Relaxed surfaces of MoCrGaO6 (P42nm)

Miller indices refer to the conventional cell with roughly a = 4.6 Å, c = 8.9 Å. A slab's termination, or an adsorbate's site, needn't be the most stable one. Unless it was free, the lattice is the bulk crystal's, which may come from another functional.

A (110) slab with OH added as an adsorbate (Cr12Ga12HMo12O73, net moment 1 μB), relaxed in r2SCAN+U with the first 30 atoms held:
110
Lattice="6.4758 0 0 0 17.7377 0 0 0 24.94" pbc="T T F"
O 3.234 4.454 5.998
O 3.234 13.324 6
O 6.472 1.441 6.725
O 6.473 10.31 6.724
O 6.473 7.37 6.767
O 6.473 16.239 6.767
Mo 3.234 4.446 7.683
Mo 6.474 8.855 7.73
Mo 3.234 13.315 7.685
Mo 6.473 17.724 7.73
O 1.998 0.001 7.809
O 4.472 0.001 7.81
O 1.998 8.87 7.809
O 4.473 8.87 7.81
O 1.963 2.943 7.871
O 4.505 2.944 7.872
O 1.921 5.86 7.897
O 4.546 5.862 7.897
O 1.964 11.812 7.872
O 4.506 11.812 7.872
O 1.922 14.73 7.899
O 4.547 14.73 7.898
Ga 3.235 1.474 8.11
Cr 6.472 2.839 8.101
Cr 3.236 7.39 8.089
Ga 3.235 10.343 8.11
Cr 6.473 11.708 8.101
Cr 3.235 16.259 8.09
Ga 6.473 6.036 8.262
Ga 6.472 14.905 8.262
O 6.471 1.376 9.249
O 6.473 4.423 9.198
O 6.472 13.293 9.212
O 6.472 7.555 9.31
O 6.473 10.254 9.26
O 6.473 16.422 9.289
O 3.235 4.423 9.878
O 3.235 7.45 9.943
O 3.235 13.31 9.888
O 3.234 1.479 9.987
O 3.234 10.28 9.972
O 3.235 16.326 9.955
Ga 3.238 5.854 11.112
O 1.324 0.033 11.222
Mo 3.235 0.022 11.226
O 5.145 0.032 11.221
Ga 6.472 1.457 11.246
O 1.271 3.019 11.161
O 5.195 3.023 11.165
Cr 3.239 3.101 11.206
Mo 0.002 4.459 11.25
O 1.246 5.859 11.187
O 5.223 5.855 11.191
Ga 6.472 10.319 11.225
O 1.252 11.911 11.217
O 5.217 11.912 11.218
Cr 3.235 11.952 11.219
Mo 6.473 13.322 11.231
Ga 3.235 14.664 11.217
O 1.24 14.753 11.214
O 5.23 14.753 11.215
Cr 6.473 16.335 11.22
Cr 6.47 7.44 11.274
O 1.318 8.87 11.267
Mo 3.234 8.924 11.255
O 5.149 8.872 11.266
O 3.238 1.481 12.437
O 3.225 4.355 12.411
O 3.236 7.381 12.423
O 3.234 10.318 12.478
O 3.235 13.315 12.543
O 3.235 16.336 12.497
O 0.006 4.406 13.137
O 0 16.434 13.131
O 6.469 1.423 13.22
O 6.468 7.42 13.237
O 6.473 10.248 13.168
O 6.475 13.31 13.226
Ga 6.474 14.938 14.178
Ga 3.259 1.493 14.3
Cr 3.241 7.373 14.297
Cr 6.474 11.696 14.321
Ga 6.448 5.901 14.437
Ga 3.238 10.342 14.357
Cr 3.241 16.282 14.369
Cr 6.462 2.948 14.473
O 4.474 5.833 14.519
O 1.985 5.854 14.51
O 1.931 14.738 14.547
O 4.544 14.738 14.546
O 2.009 0.037 14.62
O 4.473 0.03 14.622
O 2 2.961 14.581
O 4.477 2.987 14.587
O 1.996 8.858 14.596
O 4.473 8.86 14.597
O 1.968 11.813 14.569
O 4.507 11.816 14.566
Mo 0.012 0.066 14.69
Mo 0.002 8.809 14.71
Mo 3.236 13.325 14.765
Mo 3.189 4.439 14.933
O 0.001 16.285 15.623
O 0.069 4.471 15.728
O 6.473 10.296 15.677
O 6.466 1.464 15.772
O 6.461 7.411 15.774
O 3.237 13.319 16.45
H 5.918 4.497 16.458
O 3.267 4.479 16.608

A (110) slab with O added as an adsorbate (Cr12Ga12Mo12O73), relaxed in r2SCAN+U with the first 30 atoms held:
109
Lattice="6.4758 0 0 0 17.7377 0 0 0 24.94" pbc="T T F"
O 3.234 4.454 5.998
O 3.234 13.324 6
O 6.472 1.441 6.725
O 6.473 10.31 6.724
O 6.473 7.37 6.767
O 6.473 16.239 6.767
Mo 3.234 4.446 7.683
Mo 6.474 8.855 7.73
Mo 3.234 13.315 7.685
Mo 6.473 17.724 7.73
O 1.998 0.001 7.809
O 4.472 0.001 7.81
O 1.998 8.87 7.809
O 4.473 8.87 7.81
O 1.963 2.943 7.871
O 4.505 2.944 7.872
O 1.921 5.86 7.897
O 4.546 5.862 7.897
O 1.964 11.812 7.872
O 4.506 11.812 7.872
O 1.922 14.73 7.899
O 4.547 14.73 7.898
Ga 3.235 1.474 8.11
Cr 6.472 2.839 8.101
Cr 3.236 7.39 8.089
Ga 3.235 10.343 8.11
Cr 6.473 11.708 8.101
Cr 3.235 16.259 8.09
Ga 6.473 6.036 8.262
Ga 6.472 14.905 8.262
O 6.471 4.423 9.209
O 6.472 13.296 9.218
O 6.473 1.382 9.251
O 6.473 7.551 9.289
O 6.473 10.258 9.251
O 6.473 16.423 9.295
O 3.235 4.426 9.888
O 3.235 7.428 9.947
O 3.235 13.305 9.891
O 3.235 1.429 9.978
O 3.235 10.288 9.973
O 3.235 16.323 9.96
Ga 3.234 5.851 11.121
O 1.319 0.026 11.238
Mo 3.235 0.005 11.243
O 5.151 0.026 11.238
Ga 6.473 1.454 11.227
O 1.256 3.025 11.196
Cr 3.234 3.025 11.172
O 5.213 3.024 11.198
Mo 6.472 4.44 11.212
O 1.237 5.864 11.223
O 5.232 5.865 11.224
Cr 6.474 7.477 11.212
O 1.317 8.902 11.221
O 5.154 8.902 11.223
Ga 6.473 10.322 11.222
O 1.253 11.912 11.221
Cr 3.235 11.926 11.214
O 5.217 11.911 11.222
Mo 6.472 13.312 11.226
Ga 3.234 14.642 11.228
O 1.238 14.752 11.228
O 5.232 14.752 11.228
Cr 6.473 16.328 11.227
Mo 3.235 8.903 11.293
O 3.235 1.447 12.477
O 3.235 4.448 12.515
O 3.234 7.457 12.459
O 3.235 10.32 12.498
O 3.235 16.312 12.503
O 3.235 13.299 12.555
O 0 7.596 13.123
O 6.473 1.404 13.211
O 6.474 4.367 13.192
O 6.474 10.258 13.198
O 6.472 13.286 13.231
O 6.472 16.427 13.164
Ga 6.474 6.041 14.088
Ga 6.471 14.895 14.181
O 1.882 5.83 14.279
O 4.59 5.833 14.275
Ga 3.234 1.458 14.355
Cr 6.474 2.842 14.378
Mo 3.237 4.483 14.446
Ga 3.237 10.305 14.38
Cr 6.472 11.696 14.357
Cr 3.234 16.24 14.374
Cr 3.237 7.328 14.501
O 1.921 14.728 14.548
O 4.547 14.729 14.548
O 1.99 2.959 14.637
O 4.479 2.961 14.637
O 1.966 11.805 14.585
O 4.505 11.805 14.585
O 1.996 17.734 14.648
O 4.472 17.734 14.648
Mo 0 8.835 14.719
O 1.995 8.858 14.678
O 4.479 8.856 14.675
Mo 6.472 17.714 14.727
Mo 3.233 13.289 14.763
O 0.001 7.317 15.629
O 6.472 1.437 15.735
O 6.472 10.302 15.72
O 6.472 16.237 15.69
O 3.236 5.229 16.224
O 3.24 6.573 16.334
O 3.235 13.336 16.448

A (110) slab with O added as an adsorbate (Cr12Ga12Mo12O73), relaxed in r2SCAN+U with the first 30 atoms held:
109
Lattice="6.4758 0 0 0 17.7377 0 0 0 24.94" pbc="T T F"
O 3.234 4.454 5.998
O 3.234 13.324 6
O 6.472 1.441 6.725
O 6.473 10.31 6.724
O 6.473 7.37 6.767
O 6.473 16.239 6.767
Mo 3.234 4.446 7.683
Mo 6.474 8.855 7.73
Mo 3.234 13.315 7.685
Mo 6.473 17.724 7.73
O 1.998 0.001 7.809
O 4.472 0.001 7.81
O 1.998 8.87 7.809
O 4.473 8.87 7.81
O 1.963 2.943 7.871
O 4.505 2.944 7.872
O 1.921 5.86 7.897
O 4.546 5.862 7.897
O 1.964 11.812 7.872
O 4.506 11.812 7.872
O 1.922 14.73 7.899
O 4.547 14.73 7.898
Ga 3.235 1.474 8.11
Cr 6.472 2.839 8.101
Cr 3.236 7.39 8.089
Ga 3.235 10.343 8.11
Cr 6.473 11.708 8.101
Cr 3.235 16.259 8.09
Ga 6.473 6.036 8.262
Ga 6.472 14.905 8.262
O 6.471 1.374 9.249
O 6.471 4.422 9.189
O 6.473 13.293 9.215
O 6.471 7.556 9.31
O 6.472 10.254 9.261
O 6.472 16.422 9.291
O 3.238 4.425 9.874
O 3.238 7.452 9.943
O 3.236 13.312 9.892
O 3.238 1.476 9.984
O 3.238 10.279 9.975
O 3.237 16.331 9.954
O 1.278 3.019 11.142
O 5.195 3.022 11.148
Ga 3.235 5.855 11.11
O 1.323 0.038 11.226
Mo 3.236 0.021 11.224
O 5.149 0.037 11.233
Cr 3.234 3.102 11.201
Mo 6.474 4.456 11.235
O 1.247 5.858 11.174
O 5.224 5.855 11.185
Ga 6.474 10.316 11.226
O 1.253 11.911 11.219
O 5.219 11.912 11.222
Cr 3.236 11.951 11.221
Mo 6.475 13.322 11.235
Ga 3.236 14.662 11.223
O 1.241 14.755 11.217
O 5.232 14.754 11.221
Cr 6.474 16.339 11.224
Ga 6.475 1.464 11.259
Cr 6.475 7.436 11.276
O 1.321 8.867 11.266
Mo 3.236 8.922 11.258
O 5.151 8.868 11.273
O 3.232 1.482 12.428
O 3.233 4.358 12.404
O 3.234 7.378 12.429
O 3.233 10.316 12.48
O 3.235 13.313 12.549
O 3.234 16.331 12.496
O 0.011 4.389 13.108
O 0.003 16.447 13.14
O 0.003 1.478 13.241
O 0.005 7.401 13.24
O 0.004 10.242 13.167
O 0.002 13.31 13.231
Ga 0.001 14.942 14.178
Ga 3.24 1.484 14.289
Cr 3.239 7.366 14.305
Cr 0.001 11.688 14.323
Ga 3.239 10.335 14.359
Cr 3.239 16.276 14.367
Cr 0.003 3.01 14.518
O 4.484 2.959 14.544
O 1.993 5.83 14.547
O 4.487 5.829 14.526
Ga 0.004 5.875 14.454
O 4.547 14.741 14.547
O 2.002 0.035 14.615
O 4.476 0.032 14.611
O 1.998 2.96 14.559
O 2.002 8.849 14.6
O 4.476 8.849 14.593
O 1.97 11.81 14.572
O 4.508 11.81 14.568
O 1.93 14.742 14.553
Mo 0.003 0.075 14.705
Mo 0.002 8.791 14.709
Mo 3.239 13.32 14.764
Mo 3.245 4.434 14.94
O 6.472 4.337 15.616
O 0 16.3 15.637
O -0.001 10.282 15.672
O 6.474 1.487 15.769
O 6.474 7.391 15.768
O 3.244 13.319 16.447
O 3.265 4.43 16.607

A (110) slab with O2H added as an adsorbate (Cr12Ga12HMo12O74, net moment 1 μB), relaxed in r2SCAN+U with the first 30 atoms held:
111
Lattice="6.4758 0 0 0 17.7377 0 0 0 24.94" pbc="T T F"
O 3.234 4.454 5.998
O 3.234 13.324 6
O 6.472 1.441 6.725
O 6.473 10.31 6.724
O 6.473 7.37 6.767
O 6.473 16.239 6.767
Mo 3.234 4.446 7.683
Mo 6.474 8.855 7.73
Mo 3.234 13.315 7.685
Mo 6.473 17.724 7.73
O 1.998 0.001 7.809
O 4.472 0.001 7.81
O 1.998 8.87 7.809
O 4.473 8.87 7.81
O 1.963 2.943 7.871
O 4.505 2.944 7.872
O 1.921 5.86 7.897
O 4.546 5.862 7.897
O 1.964 11.812 7.872
O 4.506 11.812 7.872
O 1.922 14.73 7.899
O 4.547 14.73 7.898
Ga 3.235 1.474 8.11
Cr 6.472 2.839 8.101
Cr 3.236 7.39 8.089
Ga 3.235 10.343 8.11
Cr 6.473 11.708 8.101
Cr 3.235 16.259 8.09
Ga 6.473 6.036 8.262
Ga 6.472 14.905 8.262
O 6.472 1.378 9.25
O 6.473 4.423 9.202
O 6.473 13.293 9.211
O 6.473 7.555 9.309
O 6.474 10.253 9.258
O 6.474 16.424 9.287
O 3.232 4.423 9.883
O 3.233 7.449 9.945
O 3.236 13.309 9.884
O 3.233 1.485 9.989
O 3.232 10.281 9.972
O 3.234 16.324 9.955
Ga 3.235 5.854 11.117
O 1.325 0.033 11.22
Mo 3.234 0.018 11.229
O 5.145 0.029 11.214
Ga 6.469 1.455 11.244
O 1.269 3.018 11.17
O 5.195 3.024 11.168
Cr 3.235 3.096 11.209
O 1.244 5.859 11.195
O 5.221 5.855 11.195
Ga 6.471 10.321 11.223
O 1.252 11.911 11.216
O 5.218 11.913 11.216
Cr 3.236 11.952 11.217
Mo -0.001 13.323 11.231
Ga 3.237 14.662 11.214
O 1.242 14.754 11.21
O 5.231 14.754 11.211
Cr 6.474 16.334 11.218
Mo -0.001 4.459 11.257
Cr 6.468 7.444 11.27
O 1.318 8.872 11.266
Mo 3.233 8.925 11.254
O 5.149 8.876 11.259
O 3.246 1.478 12.438
O 3.224 4.354 12.417
O 3.24 7.385 12.425
O 3.235 10.319 12.478
O 3.236 13.317 12.541
O 3.236 16.34 12.501
O 0 4.408 13.148
O 0.002 16.43 13.129
O 6.46 1.412 13.217
O 6.455 7.437 13.227
O 6.471 10.254 13.169
O 0.002 13.311 13.223
Ga 0 14.937 14.179
Ga 3.281 1.485 14.303
Cr 3.244 7.378 14.301
Cr 0 11.702 14.324
Ga 6.409 5.931 14.415
Ga 3.243 10.346 14.357
Cr 3.248 16.278 14.373
Cr 6.447 2.934 14.475
O 4.462 5.826 14.537
O 1.977 5.868 14.479
O 1.933 14.736 14.546
O 4.548 14.736 14.548
O 2.015 0.034 14.617
O 4.479 0.02 14.628
O 1.999 2.938 14.554
O 4.473 2.995 14.602
O 1.996 8.863 14.592
O 4.473 8.867 14.604
O 1.97 11.815 14.569
O 4.51 11.821 14.566
Mo 0.026 0.058 14.691
Mo 0.007 8.824 14.711
Mo 3.236 13.325 14.77
Mo 3.135 4.435 14.909
O 0.008 16.279 15.627
O 0.122 4.464 15.686
O 6.475 10.307 15.684
O 6.468 1.456 15.769
O 6.462 7.415 15.758
O 3.239 13.319 16.453
O 3.205 4.472 16.59
H 5.146 4.427 16.931
O 6.116 4.485 17.025

A (110) slab with O2H added as an adsorbate (Cr12Ga12HMo12O74, net moment 1 μB), relaxed in r2SCAN+U with the first 30 atoms held:
111
Lattice="6.4758 0 0 0 17.7377 0 0 0 24.94" pbc="T T F"
O 3.234 4.454 5.998
O 3.234 13.324 6
O 6.472 1.441 6.725
O 6.473 10.31 6.724
O 6.473 7.37 6.767
O 6.473 16.239 6.767
Mo 3.234 4.446 7.683
Mo 6.474 8.855 7.73
Mo 3.234 13.315 7.685
Mo 6.473 17.724 7.73
O 1.998 0.001 7.809
O 4.472 0.001 7.81
O 1.998 8.87 7.809
O 4.473 8.87 7.81
O 1.963 2.943 7.871
O 4.505 2.944 7.872
O 1.921 5.86 7.897
O 4.546 5.862 7.897
O 1.964 11.812 7.872
O 4.506 11.812 7.872
O 1.922 14.73 7.899
O 4.547 14.73 7.898
Ga 3.235 1.474 8.11
Cr 6.472 2.839 8.101
Cr 3.236 7.39 8.089
Ga 3.235 10.343 8.11
Cr 6.473 11.708 8.101
Cr 3.235 16.259 8.09
Ga 6.473 6.036 8.262
Ga 6.472 14.905 8.262
O 6.469 1.377 9.249
O 6.471 4.423 9.197
O 6.472 13.293 9.213
O 6.469 7.554 9.308
O 6.473 10.253 9.259
O 6.471 16.423 9.289
O 3.241 4.424 9.874
O 3.244 7.449 9.944
O 3.239 13.309 9.889
O 3.238 1.474 9.986
O 3.242 10.281 9.972
O 3.238 16.325 9.957
O 1.271 3.016 11.147
Ga 3.244 5.852 11.115
O 1.324 0.031 11.218
Mo 3.234 0.027 11.231
O 5.147 0.035 11.229
Ga 6.473 1.456 11.249
O 5.198 3.028 11.172
Cr 3.238 3.104 11.209
Mo 0.01 4.454 11.241
O 1.249 5.862 11.175
O 5.228 5.854 11.204
Ga 0.001 10.319 11.227
O 1.256 11.91 11.216
O 5.222 11.908 11.223
Cr 3.239 11.952 11.22
Mo 0.001 13.322 11.232
Ga 3.238 14.666 11.215
O 1.242 14.753 11.213
O 5.233 14.751 11.219
Cr 6.473 16.336 11.221
Cr 0.002 7.442 11.266
O 1.323 8.874 11.254
Mo 3.238 8.922 11.254
O 5.155 8.872 11.272
O 3.225 1.483 12.443
O 3.209 4.354 12.406
O 3.229 7.383 12.425
O 3.236 10.314 12.479
O 3.236 13.315 12.544
O 3.235 16.335 12.497
O 0.043 4.4 13.136
O 0.005 16.434 13.132
O 0.017 1.431 13.223
O 0.033 7.429 13.228
O 0.019 10.244 13.176
O 0.007 13.307 13.229
Ga 0 14.937 14.178
Ga 3.253 1.507 14.31
Cr 3.262 7.36 14.3
Cr 0.007 11.696 14.326
Ga 0.011 5.912 14.385
Ga 3.257 10.338 14.358
Cr 3.247 16.287 14.368
Cr 0.008 2.945 14.476
O 4.496 5.825 14.479
O 4.549 14.737 14.543
O 2.01 0.034 14.622
O 4.476 0.038 14.615
O 4.489 2.995 14.568
O 2.019 5.86 14.614
O 2.021 8.858 14.613
O 4.502 8.852 14.589
O 1.978 11.813 14.571
O 4.517 11.81 14.567
O 1.935 14.738 14.55
Mo 0.016 0.062 14.696
O 2.025 2.967 14.685
Mo 0.023 8.812 14.715
Mo 3.237 13.327 14.764
Mo 3.254 4.44 15.057
O 0.001 16.283 15.629
O 6.375 4.473 15.743
O 0.013 10.293 15.688
O 6.468 1.46 15.772
O 0.019 7.397 15.772
O 3.248 13.318 16.448
O 0.99 4.418 16.672
O 3.567 4.514 16.695
H 0.87 5.252 17.155

A (110) slab with O2H added as an adsorbate (Cr12Ga12HMo12O74, net moment 1 μB), relaxed in r2SCAN+U with the first 30 atoms held:
111
Lattice="6.4758 0 0 0 17.7377 0 0 0 24.94" pbc="T T F"
O 3.234 4.454 5.998
O 3.234 13.324 6
O 6.472 1.441 6.725
O 6.473 10.31 6.724
O 6.473 7.37 6.767
O 6.473 16.239 6.767
Mo 3.234 4.446 7.683
Mo 6.474 8.855 7.73
Mo 3.234 13.315 7.685
Mo 6.473 17.724 7.73
O 1.998 0.001 7.809
O 4.472 0.001 7.81
O 1.998 8.87 7.809
O 4.473 8.87 7.81
O 1.963 2.943 7.871
O 4.505 2.944 7.872
O 1.921 5.86 7.897
O 4.546 5.862 7.897
O 1.964 11.812 7.872
O 4.506 11.812 7.872
O 1.922 14.73 7.899
O 4.547 14.73 7.898
Ga 3.235 1.474 8.11
Cr 6.472 2.839 8.101
Cr 3.236 7.39 8.089
Ga 3.235 10.343 8.11
Cr 6.473 11.708 8.101
Cr 3.235 16.259 8.09
Ga 6.473 6.036 8.262
Ga 6.472 14.905 8.262
O 6.475 1.377 9.247
O 6.469 4.424 9.199
O 6.474 13.294 9.213
O 6.475 7.556 9.302
O 6.475 10.257 9.255
O 0 16.42 9.297
O 3.224 4.436 9.884
O 3.236 13.309 9.893
O 3.233 1.422 9.969
O 3.222 7.443 9.952
O 3.226 10.299 9.973
O 3.242 16.31 9.957
O 1.32 0.034 11.245
Mo 3.238 0.021 11.218
O 5.165 0.031 11.241
Ga 6.475 1.47 11.223
O 1.245 3.033 11.197
O 5.206 3.027 11.185
Cr 3.222 3.06 11.198
Mo 6.454 4.445 11.232
Ga 3.221 5.797 11.198
O 1.228 5.865 11.225
O 5.215 5.869 11.195
Mo 3.228 8.896 11.222
O 5.145 8.883 11.23
Ga 6.468 10.312 11.223
O 1.254 11.908 11.219
Cr 3.235 11.939 11.221
O 5.217 11.912 11.217
Mo 0.001 13.313 11.217
O 1.237 14.75 11.225
Ga 3.239 14.658 11.225
O 5.239 14.751 11.228
Cr 0.001 16.335 11.227
Cr 6.459 7.442 11.257
O 1.31 8.875 11.253
O 3.267 1.426 12.45
O 3.21 4.428 12.539
O 3.245 7.426 12.458
O 3.234 10.309 12.465
O 3.24 16.297 12.48
O 3.236 13.306 12.556
O 0.001 1.498 13.228
O 6.413 4.396 13.18
O 6.418 7.472 13.212
O 6.463 10.248 13.176
O 0.003 13.289 13.226
O 0.008 16.441 13.172
Ga 0.003 14.896 14.174
Ga 3.266 1.444 14.314
Cr 3.242 7.414 14.323
Ga 3.24 10.343 14.328
Cr 6.474 11.691 14.33
Cr 3.251 16.239 14.345
Cr 6.32 2.883 14.408
Ga 6.352 5.941 14.351
O 1.909 5.954 14.428
O 2.011 2.881 14.455
O 1.925 14.734 14.544
O 4.561 14.733 14.546
O 4.511 2.918 14.565
O 4.445 5.849 14.553
O 1.987 8.878 14.607
O 4.467 8.883 14.635
O 1.966 11.813 14.573
O 4.511 11.819 14.568
O 2.002 17.728 14.624
O 4.497 17.721 14.615
Mo 3.029 4.491 14.663
Mo 0.002 8.82 14.712
Mo 0.026 17.701 14.742
Mo 3.237 13.301 14.755
O 0.122 4.347 15.577
O 6.458 1.438 15.72
O 6.456 7.387 15.738
O 6.47 10.3 15.694
O 0.01 16.24 15.719
O 3.005 4.417 16.365
O 3.239 13.334 16.44
O 0.197 4.251 16.978
H 1.161 4.36 17.115

A (110) slab with O2H added as an adsorbate (Cr12Ga12HMo12O74, net moment 1 μB), relaxed in r2SCAN+U with the first 30 atoms held:
111
Lattice="6.4758 0 0 0 17.7377 0 0 0 24.94" pbc="T T F"
O 3.234 4.454 5.998
O 3.234 13.324 6
O 6.472 1.441 6.725
O 6.473 10.31 6.724
O 6.473 7.37 6.767
O 6.473 16.239 6.767
Mo 3.234 4.446 7.683
Mo 6.474 8.855 7.73
Mo 3.234 13.315 7.685
Mo 6.473 17.724 7.73
O 1.998 0.001 7.809
O 4.472 0.001 7.81
O 1.998 8.87 7.809
O 4.473 8.87 7.81
O 1.963 2.943 7.871
O 4.505 2.944 7.872
O 1.921 5.86 7.897
O 4.546 5.862 7.897
O 1.964 11.812 7.872
O 4.506 11.812 7.872
O 1.922 14.73 7.899
O 4.547 14.73 7.898
Ga 3.235 1.474 8.11
Cr 6.472 2.839 8.101
Cr 3.236 7.39 8.089
Ga 3.235 10.343 8.11
Cr 6.473 11.708 8.101
Cr 3.235 16.259 8.09
Ga 6.473 6.036 8.262
Ga 6.472 14.905 8.262
O 6.472 1.377 9.249
O 6.47 4.423 9.2
O 6.472 13.293 9.213
O 6.47 7.555 9.308
O 6.472 10.254 9.258
O 6.47 16.423 9.288
O 3.242 4.423 9.878
O 3.242 7.449 9.944
O 3.237 13.311 9.89
O 3.241 1.479 9.987
O 3.241 10.281 9.972
O 3.24 16.329 9.954
Ga 3.24 5.854 11.115
O 1.326 0.028 11.213
Mo 3.236 0.023 11.228
O 5.148 0.035 11.229
Ga 0.003 1.455 11.246
O 1.276 3.02 11.155
O 5.202 3.022 11.174
Cr 3.237 3.101 11.208
O 1.251 5.858 11.182
O 5.228 5.857 11.202
Ga 6.474 10.32 11.224
O 1.254 11.911 11.216
O 5.22 11.909 11.22
Cr 3.237 11.951 11.219
Mo 6.475 13.322 11.231
Ga 3.237 14.663 11.222
O 1.241 14.752 11.212
O 5.231 14.752 11.216
Cr 6.474 16.334 11.219
Mo 0.003 4.458 11.252
Cr 0.005 7.443 11.269
O 1.322 8.876 11.254
Mo 3.237 8.923 11.256
O 5.153 8.87 11.272
O 3.218 1.479 12.44
O 3.231 4.355 12.409
O 3.222 7.384 12.426
O 3.233 10.316 12.479
O 3.236 13.312 12.546
O 3.235 16.33 12.495
O 0.028 4.405 13.142
O 0.002 16.431 13.13
O 0.03 1.418 13.221
O 0.037 7.434 13.227
O 0.008 10.248 13.171
O 0.001 13.308 13.226
Ga 0.002 14.935 14.178
Ga 3.213 1.495 14.307
Cr 3.237 7.367 14.303
Cr 0.002 11.698 14.324
Ga 0.066 5.925 14.41
Ga 3.238 10.341 14.358
Cr 3.236 16.28 14.368
Cr 0.032 2.938 14.476
O 4.493 2.946 14.534
O 4.504 5.859 14.452
O 1.932 14.736 14.549
O 4.545 14.736 14.544
O 2.004 0.025 14.63
O 4.468 0.034 14.611
O 2.018 5.823 14.593
O 2.005 8.861 14.614
O 4.483 8.857 14.585
O 1.969 11.816 14.57
O 4.508 11.811 14.567
Mo 6.465 0.059 14.692
O 2.019 2.996 14.652
Mo 0.001 8.818 14.711
Mo 3.24 13.324 14.767
Mo 3.339 4.437 14.957
O 6.472 16.28 15.627
O 6.309 4.471 15.699
O 6.475 10.3 15.685
O 0 1.457 15.772
O 6.475 7.406 15.763
O 3.244 13.317 16.451
O 3.467 4.483 16.622
O 0.649 4.495 16.879
H 6.447 4.693 17.542

A (110) slab with O2H added as an adsorbate (Cr12Ga12HMo12O74, net moment 1 μB), relaxed in r2SCAN+U with the first 30 atoms held:
111
Lattice="6.4758 0 0 0 17.7377 0 0 0 24.94" pbc="T T F"
O 3.234 4.454 5.998
O 3.234 13.324 6
O 6.472 1.441 6.725
O 6.473 10.31 6.724
O 6.473 7.37 6.767
O 6.473 16.239 6.767
Mo 3.234 4.446 7.683
Mo 6.474 8.855 7.73
Mo 3.234 13.315 7.685
Mo 6.473 17.724 7.73
O 1.998 0.001 7.809
O 4.472 0.001 7.81
O 1.998 8.87 7.809
O 4.473 8.87 7.81
O 1.963 2.943 7.871
O 4.505 2.944 7.872
O 1.921 5.86 7.897
O 4.546 5.862 7.897
O 1.964 11.812 7.872
O 4.506 11.812 7.872
O 1.922 14.73 7.899
O 4.547 14.73 7.898
Ga 3.235 1.474 8.11
Cr 6.472 2.839 8.101
Cr 3.236 7.39 8.089
Ga 3.235 10.343 8.11
Cr 6.473 11.708 8.101
Cr 3.235 16.259 8.09
Ga 6.473 6.036 8.262
Ga 6.472 14.905 8.262
O 6.472 1.377 9.249
O 6.471 4.423 9.2
O 6.471 13.293 9.212
O 6.47 7.555 9.309
O 6.472 10.254 9.259
O 6.47 16.422 9.288
O 3.241 4.423 9.878
O 3.241 7.45 9.944
O 3.237 13.31 9.887
O 3.24 1.481 9.988
O 3.24 10.281 9.972
O 3.239 16.326 9.955
Ga 3.241 5.853 11.115
O 1.326 0.028 11.213
Mo 3.236 0.022 11.228
O 5.147 0.035 11.227
Ga 0.003 1.456 11.245
O 1.274 3.02 11.156
O 5.202 3.022 11.175
Cr 3.238 3.099 11.207
O 1.251 5.859 11.181
O 5.228 5.857 11.202
Ga 6.475 10.32 11.224
O 1.254 11.913 11.216
O 5.219 11.909 11.218
Cr 3.236 11.952 11.219
Mo 6.472 13.322 11.23
Ga 3.234 14.663 11.217
O 1.241 14.753 11.212
O 5.23 14.753 11.214
Cr 6.473 16.335 11.218
Mo 0.004 4.458 11.252
Cr 0.004 7.443 11.269
O 1.322 8.876 11.255
Mo 3.237 8.923 11.255
O 5.153 8.87 11.272
O 3.218 1.479 12.44
O 3.231 4.355 12.409
O 3.222 7.384 12.426
O 3.234 10.318 12.478
O 3.236 13.315 12.543
O 3.235 16.336 12.497
O 0.029 4.407 13.143
O 6.474 16.431 13.13
O 0.03 1.417 13.22
O 0.036 7.434 13.228
O 0.007 10.25 13.17
O 6.475 13.309 13.226
Ga 0.001 14.936 14.177
Ga 3.212 1.496 14.306
Cr 3.236 7.368 14.302
Cr 0.001 11.699 14.323
Ga 0.066 5.925 14.413
Ga 3.236 10.341 14.356
Cr 3.234 16.281 14.369
Cr 0.034 2.939 14.474
O 4.493 2.948 14.532
O 4.505 5.86 14.453
O 1.931 14.738 14.548
O 4.543 14.736 14.546
O 2.002 0.026 14.63
O 4.467 0.036 14.614
O 2.018 5.825 14.594
O 2.005 8.862 14.613
O 4.482 8.858 14.585
O 1.967 11.817 14.568
O 4.506 11.813 14.568
Mo 6.463 0.06 14.69
O 2.019 2.998 14.652
Mo 6.475 8.818 14.71
Mo 3.239 13.325 14.767
Mo 3.342 4.437 14.957
O 6.471 16.28 15.624
O 6.312 4.467 15.699
O 6.475 10.3 15.683
O 6.474 1.457 15.771
O 6.473 7.41 15.763
O 3.24 13.319 16.451
O 3.469 4.482 16.622
O 0.645 4.482 16.882
H 6.427 4.582 17.551
